Relaxed structures: P63mc CdS(11-20) on Ama2 Sr2SnS4(010)

3 cells of CdS(11-20) on 2 of Sr2SnS4(010), with [1-100] along [001]; the film is strained by +1.2% and −1.5% in the plane and +0.1% along its normal. The learned potential PET-MAD placed the film on the substrate, for up to three pairs of terminations. DFT then relaxed up to 6 Å on each side of the interface, with the rest of the substrate held and the rest of the film rigid, and the same atoms of each slab alone.

The interface (54 Cd, 118 S, 16 Sn and 32 Sr atoms), relaxed in r2SCAN+rVV10:
220
Lattice="7.2748 0 0 0 19.9885 0 0 0 51.2" pbc="T T F"
Sr 0.208 0.11 6.601
S 1.167 7.399 6.648
Sr 0.208 10.104 6.601
S 1.167 17.393 6.648
S 5.874 2.491 6.718
S 5.874 12.485 6.718
Sr 3.696 7.238 8.128
Sr 3.696 17.232 8.128
S 2.452 0.713 8.317
Sn 4.101 2.502 8.294
S 2.452 10.707 8.317
Sn 4.101 12.496 8.294
S 2.704 4.449 8.354
S 2.704 14.443 8.354
Sn 0.107 7.332 8.82
S 5.862 9.205 8.761
Sn 0.107 17.326 8.82
S 5.862 19.199 8.761
S 5.97 5.468 9.062
S 5.97 15.463 9.062
Sr 0.353 2.994 9.239
Sr 0.353 12.988 9.239
S 5.095 2.353 10.503
S 1.844 7.452 10.502
S 5.095 12.347 10.503
S 1.844 17.446 10.502
Sr 3.781 4.912 11.246
Sr 3.577 9.965 11.162
Sr 3.781 14.906 11.246
Sr 3.577 19.959 11.162
S 1.905 2.499 11.815
S 1.905 12.493 11.815
S 4.982 7.496 11.902
S 4.982 17.49 11.902
Sr 0.284 7.496 13.147
Sr 0.284 17.49 13.147
S 6.074 0.548 13.516
Sn 0.196 2.499 13.486
S 6.074 4.449 13.516
S 6.074 10.543 13.516
Sn 0.196 12.493 13.486
S 6.074 14.443 13.516
S 2.436 5.546 14.009
Sn 3.834 7.496 14.04
S 2.436 9.446 14.009
S 2.436 15.54 14.009
Sn 3.834 17.49 14.04
S 2.436 19.44 14.009
Sr 3.922 2.499 14.379
Sr 3.922 12.493 14.379
S 1.344 2.499 15.624
S 1.344 12.493 15.624
S 5.542 7.496 15.711
S 5.542 17.49 15.711
Sr 7.27 0 16.345
Sr 7.27 4.997 16.345
Sr 7.27 9.994 16.345
Sr 7.27 14.991 16.345
S 5.542 2.499 16.978
S 5.542 12.493 16.978
S 1.344 7.496 17.065
S 1.344 17.49 17.065
Sr 3.922 7.496 18.31
Sr 3.922 17.49 18.31
Sn 3.834 2.499 18.65
Sn 3.834 12.493 18.65
S 2.436 0.548 18.68
S 2.436 4.449 18.68
S 2.436 10.543 18.68
S 2.436 14.443 18.68
S 6.074 5.546 19.173
Sn 0.196 7.496 19.203
S 6.074 9.446 19.173
S 6.074 15.54 19.173
Sn 0.196 17.49 19.203
S 6.074 19.44 19.173
Sr 0.284 2.499 19.543
Sr 0.284 12.493 19.543
S 4.982 2.499 20.787
S 4.982 12.493 20.787
S 1.905 7.496 20.875
S 1.905 17.49 20.875
Sr 3.837 9.912 21.383
Sr 3.592 14.948 21.458
Sr 3.707 19.959 21.458
Sr 3.436 4.872 21.726
S 1.997 12.43 22.065
S 5.088 7.261 22.174
S 4.88 17.393 22.365
S 1.58 2.32 22.487
Sr 0.389 8.194 23.321
S 6.024 10.613 23.476
Sr 0.232 17.449 23.583
Sn 0.279 12.381 23.709
S 5.639 0.229 23.78
S 6.211 14.352 23.811
Sn 6.885 2.21 23.948
S 5.313 4.027 24.083
S 2.759 9.646 24.14
Sn 4.012 7.644 24.305
S 2.423 15.34 24.273
S 2.32 5.91 24.534
Sr 3.962 12.44 24.614
Sn 3.92 17.186 24.575
Sr 3.309 1.932 25.095
S 2.39 19.006 25.124
S 5.961 7.909 25.682
S 1.31 12.137 25.92
Sr 7.139 5.234 26.075
S 5.75 16.924 26.09
S 0.49 2.353 26.221
Sr 0.344 14.713 26.49
S 5.117 12.982 27.615
S 2.841 9.321 27.806
Cd 2.922 18.812 27.799
S 5.28 19.604 27.8
S 3.367 2.753 27.942
S 2.364 16.317 27.893
Cd 4.65 15.456 28.013
Cd 5.827 1.998 28.05
Cd 5.16 8.499 28.076
Cd 2.893 11.77 28.074
S 5.508 5.984 28.329
Cd 3.276 5.092 28.587
Cd 6.352 12.159 29.731
Cd 6.391 18.705 29.81
Cd 2.003 1.936 29.925
Cd 1.685 8.816 29.931
S 6.528 9.615 29.883
S 1.534 12.916 29.884
S 6.303 16.133 29.873
S 1.585 19.447 29.882
S 1.698 6.238 30.067
Cd 1.498 15.488 30.087
S 6.883 2.782 30.182
Cd 6.665 5.257 30.394
Cd 5.386 1.943 32.048
Cd 5.299 8.895 31.976
S 2.859 9.589 32.044
Cd 2.802 12.13 31.983
S 5.258 12.836 31.968
Cd 2.822 18.761 31.988
S 5.271 19.425 32.008
S 3.018 2.847 32.079
Cd 2.938 5.38 32.126
Cd 5.261 15.381 32.056
S 2.846 16.208 32.059
S 5.268 6.338 32.155
Cd 1.644 2.092 34.109
S 6.513 2.877 34.11
Cd 6.498 5.423 34.111
S 1.643 6.211 34.11
Cd 1.644 8.755 34.109
S 6.513 9.54 34.11
Cd 6.498 12.086 34.111
S 1.643 12.874 34.11
Cd 1.644 15.418 34.109
S 6.513 16.203 34.11
Cd 6.498 18.749 34.111
S 1.643 19.537 34.11
Cd 5.282 2.092 36.187
S 2.875 2.877 36.188
Cd 2.861 5.423 36.188
S 5.28 6.211 36.187
Cd 5.282 8.755 36.187
S 2.875 9.54 36.188
Cd 2.861 12.086 36.188
S 5.28 12.874 36.187
Cd 5.282 15.418 36.187
S 2.875 16.203 36.188
Cd 2.861 18.749 36.188
S 5.28 19.537 36.187
Cd 1.644 2.092 38.265
S 6.513 2.877 38.265
Cd 6.498 5.423 38.266
S 1.643 6.211 38.265
Cd 1.644 8.755 38.265
S 6.513 9.54 38.265
Cd 6.498 12.086 38.266
S 1.643 12.874 38.265
Cd 1.644 15.418 38.265
S 6.513 16.203 38.265
Cd 6.498 18.749 38.266
S 1.643 19.537 38.265
Cd 5.263 2.059 40.29
Cd 2.893 5.39 40.289
Cd 5.263 8.722 40.29
Cd 2.893 12.053 40.289
Cd 5.263 15.385 40.29
Cd 2.893 18.716 40.289
S 2.854 2.847 40.362
S 5.301 6.179 40.367
S 2.854 9.51 40.362
S 5.301 12.842 40.367
S 2.854 16.173 40.362
S 5.301 19.505 40.367
S 6.477 2.848 42.379
S 1.68 6.181 42.378
S 6.477 9.511 42.379
S 1.68 12.844 42.378
S 6.477 16.174 42.379
S 1.68 19.506 42.378
Cd 1.624 2.076 42.487
Cd 6.535 5.407 42.493
Cd 1.624 8.739 42.487
Cd 6.535 12.07 42.493
Cd 1.624 15.402 42.487
Cd 6.535 18.733 42.493
Cd 4.881 1.773 43.988
Cd 3.278 5.103 43.981
Cd 4.881 8.436 43.988
Cd 3.278 11.766 43.981
Cd 4.881 15.099 43.988
Cd 3.278 18.428 43.981
S 2.745 2.795 44.609
S 5.412 6.127 44.611
S 2.745 9.458 44.609
S 5.412 12.79 44.611
S 2.745 16.12 44.609
S 5.412 19.453 44.611

The strained slab of P63mc CdS(11-20) alone (54 Cd and 54 S atoms), relaxed in r2SCAN+rVV10:
108
Lattice="7.2748 0 0 0 19.9885 0 0 0 30.24" pbc="T T F"
S 2.743 2.801 6.699
S 5.411 6.133 6.697
S 2.743 9.463 6.699
S 5.411 12.796 6.697
S 2.743 16.126 6.699
S 5.411 19.458 6.697
Cd 4.879 1.779 7.32
Cd 3.277 5.108 7.326
Cd 4.879 8.442 7.32
Cd 3.277 11.771 7.326
Cd 4.879 15.104 7.32
Cd 3.277 18.434 7.326
Cd 1.622 2.082 8.82
Cd 6.533 5.413 8.815
Cd 1.622 8.745 8.82
Cd 6.534 12.075 8.815
Cd 1.622 15.408 8.82
Cd 6.533 18.738 8.815
S 6.475 2.854 8.929
S 1.678 6.187 8.93
S 6.475 9.517 8.929
S 1.678 12.849 8.93
S 6.475 16.179 8.929
S 1.678 19.512 8.93
S 2.853 2.852 10.946
S 5.299 6.183 10.943
S 2.853 9.515 10.946
S 5.299 12.846 10.943
S 2.853 16.178 10.946
S 5.299 19.509 10.943
Cd 5.262 2.063 11.017
Cd 2.891 5.395 11.018
Cd 5.262 8.726 11.017
Cd 2.891 12.058 11.018
Cd 5.262 15.389 11.017
Cd 2.891 18.721 11.018
Cd 1.642 2.096 13.041
S 6.511 2.881 13.042
Cd 6.496 5.427 13.043
S 1.641 6.215 13.042
Cd 1.642 8.759 13.041
S 6.511 9.544 13.042
Cd 6.496 12.09 13.043
S 1.641 12.878 13.042
Cd 1.642 15.422 13.041
S 6.511 16.207 13.042
Cd 6.496 18.753 13.043
S 1.641 19.541 13.042
Cd 5.28 2.096 15.119
S 2.873 2.881 15.119
Cd 2.859 5.427 15.12
S 5.279 6.215 15.119
Cd 5.28 8.759 15.119
S 2.873 9.544 15.119
Cd 2.859 12.09 15.12
S 5.279 12.878 15.119
Cd 5.28 15.422 15.119
S 2.873 16.207 15.119
Cd 2.859 18.753 15.12
S 5.279 19.541 15.119
Cd 1.642 2.096 17.197
S 6.511 2.881 17.197
Cd 6.496 5.427 17.198
S 1.641 6.215 17.197
Cd 1.642 8.759 17.197
S 6.511 9.544 17.197
Cd 6.496 12.09 17.198
S 1.641 12.878 17.197
Cd 1.642 15.422 17.197
S 6.511 16.207 17.197
Cd 6.496 18.753 17.198
S 1.641 19.541 17.197
Cd 5.261 2.063 19.222
Cd 2.891 5.394 19.221
Cd 5.261 8.726 19.222
Cd 2.891 12.057 19.221
Cd 5.261 15.389 19.222
Cd 2.891 18.72 19.221
S 2.852 2.851 19.294
S 5.3 6.183 19.299
S 2.852 9.514 19.294
S 5.3 12.846 19.299
S 2.852 16.177 19.294
S 5.3 19.509 19.299
S 6.475 2.852 21.311
S 1.678 6.185 21.31
S 6.475 9.515 21.311
S 1.678 12.848 21.31
S 6.475 16.178 21.311
S 1.678 19.511 21.31
Cd 1.622 2.08 21.419
Cd 6.534 5.411 21.424
Cd 1.622 8.743 21.419
Cd 6.534 12.074 21.424
Cd 1.622 15.406 21.419
Cd 6.534 18.737 21.424
Cd 4.879 1.777 22.92
Cd 3.276 5.107 22.913
Cd 4.879 8.44 22.92
Cd 3.276 11.77 22.913
Cd 4.879 15.103 22.92
Cd 3.276 18.433 22.913
S 2.743 2.799 23.541
S 5.41 6.131 23.543
S 2.743 9.462 23.541
S 5.41 12.794 23.543
S 2.743 16.125 23.541
S 5.41 19.457 23.543
